Relaxed surfaces of Na6Cu7O14 (C2/m)

Miller indices refer to the conventional cell with roughly a = 6.2 Å, b = 19.0 Å, c = 6.0 Å, beta = 119.1°. A slab's termination, or an adsorbate's site, needn't be the most stable one. Unless it was free, the lattice is the bulk crystal's, which may come from another functional.

A (10-1) slab (28 Cu, 24 Na and 56 O atoms, net moment 3.2 μB), relaxed in r2SCAN with the first 54 atoms held:
108
Lattice="6.2244 0 0 0 18.9343 0 0 0 23.7398" pbc="T T F"
O 2.788 8.11 10.119
O 2.788 10.824 10.119
O 2.841 2.705 10.192
O 2.836 5.41 10.169
O 2.836 13.525 10.169
O 2.841 16.23 10.192
O 2.846 0 10.27
Cu 1.663 1.349 10.515
Na 4.775 1.355 10.515
Cu 1.663 4.058 10.515
Na 4.775 4.159 10.515
Cu 1.663 6.758 10.515
Na 4.775 7.164 10.515
Cu 1.663 9.467 10.515
Na 4.775 11.771 10.515
Cu 1.663 12.176 10.515
Na 4.775 14.775 10.515
Cu 1.663 14.876 10.515
Cu 1.663 17.585 10.515
Na 4.775 17.58 10.515
O 0.48 0 10.76
O 0.484 2.705 10.839
O 0.484 16.23 10.839
O 0.489 5.41 10.861
O 0.538 8.11 10.911
O 0.538 10.824 10.911
O 0.489 13.525 10.861
O 4.451 1.357 12.828
O 4.451 17.577 12.828
O 4.499 4.058 12.879
O 4.504 6.762 12.901
O 4.504 12.172 12.901
O 4.499 14.877 12.879
O 4.509 9.467 12.98
Cu 3.326 0 13.224
Na 0.213 2.304 13.224
Cu 3.326 2.709 13.224
Na 0.213 5.308 13.224
Cu 3.326 5.409 13.224
Na 0.213 8.112 13.224
Cu 3.326 8.118 13.224
Na 0.213 10.822 13.224
Cu 3.326 10.816 13.224
Cu 3.326 13.525 13.224
Na 0.213 13.626 13.224
Cu 3.326 16.225 13.224
Na 0.213 16.631 13.224
O 2.147 6.762 13.548
O 2.142 9.467 13.469
O 2.147 12.172 13.548
O 2.2 1.357 13.621
O 2.152 4.058 13.57
O 2.152 14.877 13.57
O 2.2 17.577 13.621
O 1.123 1.354 7.529
O 1.181 9.467 7.461
O 1.123 17.58 7.529
O 1.183 4.054 7.605
O 1.187 6.757 7.604
O 1.187 12.177 7.604
O 1.183 14.88 7.605
Cu 6.204 8.117 7.682
O 4.988 9.467 7.713
Cu 6.204 10.817 7.682
Cu 6.207 0 7.83
Cu 6.21 2.709 7.829
Cu 6.211 5.409 7.811
Na 3.076 8.111 7.837
Na 3.076 10.824 7.837
Cu 6.211 13.526 7.811
Cu 6.21 16.225 7.829
Na 3.076 2.314 7.866
Na 3.079 5.313 7.868
Na 3.079 13.621 7.868
Na 3.076 16.621 7.866
O 5.001 6.769 7.997
O 5.001 12.165 7.997
O 5.006 4.059 8.076
O 5.006 14.875 8.076
O 5.059 1.358 8.151
O 5.059 17.576 8.151
O 6.154 8.109 15.589
O 6.154 10.825 15.589
O 6.212 2.698 15.743
O 6.207 5.408 15.664
O 6.207 13.526 15.664
O 6.212 16.236 15.743
Na 1.912 1.356 15.903
Cu 5.002 4.058 15.929
Na 1.91 4.154 15.871
Cu 5.003 6.758 15.911
Na 1.912 7.154 15.874
Cu 5.006 9.467 15.909
Na 1.912 11.781 15.874
Cu 5.003 12.176 15.911
Na 1.91 14.78 15.871
Cu 5.002 14.876 15.929
Na 1.912 17.578 15.903
O 0.001 0 16.027
Cu 5.009 1.35 16.058
O 3.801 2.71 16.136
O 3.805 5.413 16.134
O 3.805 13.521 16.134
O 3.801 16.224 16.136
Cu 5.009 17.584 16.058
O 3.865 8.113 16.211
O 3.865 10.821 16.211
O 3.807 0 16.279

A (100) slab (28 Cu, 24 Na and 56 O atoms, net moment 3.4 μB), relaxed in r2SCAN with the first 54 atoms held:
108
Lattice="6.1452 0 0 0 18.9343 0 0 0 24.9081" pbc="T T F"
O 5.587 0 10.154
O 5.655 2.705 10.196
O 5.672 5.41 10.21
O 5.672 13.525 10.21
O 5.655 16.23 10.196
O 5.693 8.11 10.277
O 5.693 10.824 10.277
Cu 4.813 1.349 11.082
Na 1.741 2.304 11.082
Cu 4.813 4.058 11.082
Na 1.741 5.308 11.082
Cu 4.813 6.758 11.082
Na 1.741 8.112 11.082
Cu 4.813 9.467 11.082
Na 1.741 10.822 11.082
Cu 4.813 12.176 11.082
Na 1.741 13.626 11.082
Cu 4.813 14.876 11.082
Na 1.741 16.631 11.082
Cu 4.813 17.585 11.082
O 3.933 8.11 11.887
O 3.933 10.824 11.887
O 4.039 0 12.01
O 3.972 2.705 11.968
O 3.955 5.41 11.954
O 3.955 13.525 11.954
O 3.972 16.23 11.968
O 1.114 6.762 12.94
O 1.047 9.467 12.898
O 1.114 12.172 12.94
O 1.153 1.357 13.021
O 1.131 4.058 12.955
O 1.131 14.877 12.955
O 1.153 17.577 13.021
Cu 0.273 0 13.826
Na 3.345 1.355 13.826
Cu 0.273 2.709 13.826
Na 3.345 4.159 13.826
Cu 0.273 5.409 13.826
Na 3.345 7.164 13.826
Cu 0.273 8.118 13.826
Cu 0.273 10.816 13.826
Na 3.345 11.771 13.826
Cu 0.273 13.525 13.826
Na 3.345 14.775 13.826
Cu 0.273 16.225 13.826
Na 3.345 17.58 13.826
O 5.538 1.357 14.632
O 5.538 17.577 14.632
O 5.559 4.058 14.698
O 5.577 6.762 14.712
O 5.577 12.172 14.712
O 5.559 14.877 14.698
O 5.644 9.467 14.754
O 4.153 1.353 7.504
O 4.153 17.582 7.504
O 4.234 4.066 7.587
O 4.234 14.868 7.587
O 4.336 6.762 7.696
O 4.383 9.467 7.74
O 4.336 12.172 7.696
Cu 3.201 0 8.225
Cu 3.224 2.718 8.227
Na 0.133 4.773 8.208
Na 0.15 7.947 8.172
Na 0.15 10.987 8.172
Na 0.133 14.162 8.208
Cu 3.224 16.216 8.227
Cu 3.268 5.423 8.278
Cu 3.293 8.12 8.288
Cu 3.293 10.815 8.288
Cu 3.268 13.511 8.278
Na 0.042 1.505 8.41
Na 0.042 17.43 8.41
O 2.175 9.467 8.844
O 2.227 1.374 8.911
O 2.226 4.078 8.94
O 2.194 6.78 8.887
O 2.194 12.154 8.887
O 2.226 14.856 8.94
O 2.227 17.56 8.911
O 2.892 2.687 16.021
O 2.86 5.389 15.968
O 2.859 8.093 15.997
O 2.859 10.841 15.997
O 2.86 13.546 15.968
O 2.892 16.247 16.021
O 2.911 0 16.064
Na 5.044 7.963 16.498
Na 5.044 10.972 16.498
Cu 1.793 1.347 16.62
Cu 1.819 4.044 16.63
Cu 1.819 14.89 16.63
Cu 1.793 17.587 16.62
Na 4.936 1.52 16.736
Na 4.953 4.694 16.7
Cu 1.862 6.749 16.681
Cu 1.885 9.467 16.683
Cu 1.862 12.186 16.681
Na 4.953 14.24 16.7
Na 4.936 17.414 16.736
O 0.703 0 17.168
O 0.75 2.705 17.212
O 0.75 16.23 17.212
O 0.852 5.401 17.321
O 0.852 13.534 17.321
O 0.933 8.114 17.404
O 0.933 10.82 17.404
